Relaxed point defects in CdP2 (P43212)

Each is one defect in a periodic cell, named by the atoms that it adds and removes. Nearby atoms may have rearranged, and its site needn't be the most stable one. Unless it was free, the lattice is the bulk crystal's, which may come from another functional.

One interstitial Co atom (Cd32CoP64, net moment 1 μB), relaxed in r2SCAN with the lattice free:
97
Lattice="10.6775 -0.0096 0.0188 -0.0096 10.6736 0.0038 -15.9673 -15.989 19.8532" pbc="T T T"
Cd 8.675 0.767 0.974
Cd 3.418 0.854 0.985
Cd 3.343 6.151 0.965
Cd 8.689 6.169 1.051
P 6.861 -1.058 1.331
P 1.587 -0.967 1.309
P 1.55 4.298 1.33
P 6.89 4.316 1.3
P -0.089 -0.111 2.49
P 5.257 -0.129 2.538
P 2.599 2.799 2.502
P 7.919 2.787 2.457
P -0.09 5.198 2.524
P 5.248 5.221 2.499
P 7.889 8.135 2.542
P 2.574 8.152 2.452
P -1.116 -1.621 3.672
P 4.199 -1.64 3.686
P -1.136 3.68 3.671
P 4.229 3.712 3.689
Cd 0.687 1.851 4.003
Cd 6.04 1.866 4.01
Cd 0.689 7.206 3.988
Cd 5.991 7.193 4.035
Cd -1.84 -0.66 5.923
Cd 3.489 -0.668 5.935
Cd -1.854 4.667 5.916
Cd 3.492 4.672 5.936
P -3.684 -4.193 6.248
P 1.661 -4.186 6.247
P -3.683 1.154 6.248
P 1.653 1.147 6.259
P -5.196 -5.226 7.414
P 0.142 -5.225 7.404
P -2.787 -2.555 7.447
P -5.201 0.115 7.405
P 0.138 0.111 7.422
P 2.554 -2.559 7.464
P -2.792 2.787 7.456
P 2.549 2.78 7.462
P -4.298 -6.856 8.619
P 1.039 -6.855 8.615
P -4.306 -1.522 8.608
P 1.032 -1.526 8.622
Cd -6.142 -3.339 8.937
Cd -0.806 -3.342 8.937
Cd -6.146 2.002 8.935
Cd -0.809 2.005 8.94
Cd -8.669 -6.138 10.849
Cd -3.34 -6.136 10.875
Cd -8.683 -0.795 10.853
Cd -3.348 -0.811 10.863
P -6.844 -4.319 11.191
P -1.515 -4.299 11.197
P -6.863 1.042 11.192
P -1.548 1.035 11.181
P -7.886 -8.113 12.349
P -7.906 -2.798 12.322
P -2.564 -8.127 12.354
P -5.223 -5.214 12.422
P 0.12 -5.199 12.4
P -2.553 -2.785 12.362
P -5.23 0.139 12.394
P 0.081 0.131 12.382
P -9.574 -8.987 13.487
P -4.18 -9.035 13.573
P -9.516 -3.687 13.559
P -4.182 -3.686 13.569
Cd -6.029 -1.862 13.82
Cd -6.011 -7.207 13.937
Cd -0.697 -7.154 13.884
Cd -0.661 -1.859 13.906
Cd -8.975 -9.919 15.719
Cd -3.393 -10.032 15.791
Cd -8.77 -4.628 15.832
Cd -3.404 -4.608 15.825
P -6.75 -11.913 16.158
P -12.241 -11.843 16.178
P -12.257 -6.446 16.152
P -6.933 -6.425 16.198
Co -6.91 -9.921 17.129
P -5.126 -11.099 17.324
P -13.182 -8.096 17.316
P -10.734 -5.438 17.336
P -5.394 -5.376 17.303
P -13.129 -13.464 17.407
P -7.798 -13.451 17.379
P -10.771 -10.771 17.351
P -7.82 -7.953 17.566
P -11.594 -14.48 18.549
P -11.707 -9.139 18.532
P -6.325 -14.515 18.569
Cd -9.762 -12.63 18.874
P -6.276 -8.765 18.851
Cd -9.919 -7.308 18.933
Cd -15.007 -7.132 18.856
Cd -15.094 -12.829 19.017
